Relaxed surfaces of BiCuS2 (P3m1)

Miller indices refer to the conventional cell with roughly a = 4.0 Å, c = 6.3 Å. A slab's termination, or an adsorbate's site, needn't be the most stable one. Unless it was free, the lattice is the bulk crystal's, which may come from another functional.

A (0001) slab (2 Bi, 2 Cu and 4 S atoms), relaxed in r2SCAN with the first 4 atoms held:
8
Lattice="3.9574 0 0 -1.9787 3.4272 0 0 0 24.9039" pbc="T T F"
Bi 0 0 9.794
S 0 2.285 11.311
Cu 0 2.285 13.593
S 1.979 1.142 14.27
Cu 0 2.285 7.604
S 1.979 1.142 7.664
Bi 0 0 16.259
S 0 2.285 17.712

A (11-20) slab (7 Bi, 7 Cu and 14 S atoms), relaxed in r2SCAN with the first 12 atoms held:
28
Lattice="6.3627 0 0 0 6.8544 0 0 0 26.3321" pbc="T T F"
Bi 6.356 0 11.187
S 4.47 2.285 11.187
S 1.511 4.57 11.187
Cu 3.792 4.57 11.187
S 1.511 1.142 13.166
Cu 3.792 1.142 13.166
Bi 6.356 3.427 13.166
S 4.47 5.712 13.166
Bi 6.356 0 15.145
S 4.47 2.285 15.145
S 1.511 4.57 15.145
Cu 3.792 4.57 15.145
S 1.364 4.546 7.08
S 4.467 2.386 7.293
Bi 6.27 6.679 7.297
Cu 3.38 4.232 7.945
S 1.429 1.037 9.038
Bi 6.273 3.337 8.965
Cu 3.694 1.345 9.155
S 4.483 5.82 9.153
Cu 3.694 1.345 17.177
S 4.483 5.82 17.179
S 1.429 1.037 17.294
Bi 6.273 3.337 17.367
Cu 3.38 4.232 18.387
S 4.467 2.386 19.039
Bi 6.27 6.679 19.035
S 1.364 4.546 19.252

A (01-13) slab (7 Bi, 7 Cu and 14 S atoms), relaxed in r2SCAN with the first 9 atoms held:
28
Lattice="3.9574 0 0 -1.9787 12.0911 0 0 0 26.9733" pbc="T T F"
Bi 0 5.825 11.526
Cu 0 2.533 12.504
S 1.979 3.861 12.529
S 0 10.509 12.64
Bi 1.979 8.74 13.329
Cu 1.979 5.447 14.307
S 0 6.775 14.333
S 0 1.333 14.444
Bi 0 11.654 15.133
S 1.979 1.824 7.271
Bi 0 0.113 8.053
S 0 10.153 8.827
S 0 4.786 9.012
Bi 1.979 3.064 9.628
Cu 1.979 9.417 9.567
S 0 0.952 10.608
Cu 0 11.584 10.619
S 1.979 7.611 10.855
Cu 0 8.318 16.143
S 1.979 9.634 16.161
S 1.979 4.364 16.359
Bi 0 2.533 17.104
Cu 1.979 11.447 17.574
S 1.979 0.311 18.117
S 0 7.269 18.154
Bi 1.979 5.639 18.701
Cu 1.979 2.237 19.325
S 0 3.302 19.703

A (01-11) slab (5 Bi, 5 Cu and 10 S atoms), relaxed in r2SCAN with the first 6 atoms held:
20
Lattice="3.9574 0 0 -1.9787 7.227 0 0 0 27.6112" pbc="T T F"
S 0 3.497 11.329
Cu 1.979 7.131 13.265
S 1.979 1.042 13.949
Bi 0 3.245 14.06
S 1.979 5.122 14.347
Cu 1.979 1.529 16.282
S 0 4.987 7.763
Cu 1.979 3.992 8.095
Bi 1.978 7.125 8.132
S 1.978 1.782 8.33
Cu 0.001 5.374 10.024
S 1.979 6.631 10.774
Bi 1.979 1.654 11.119
S 0 2.644 16.854
Bi 1.978 4.852 17.271
S -0.001 6.783 17.513
Cu -0.002 3.168 19.366
S 1.977 4.291 19.822
Bi -0.002 6.744 20.169
S -0.002 1.207 20.466
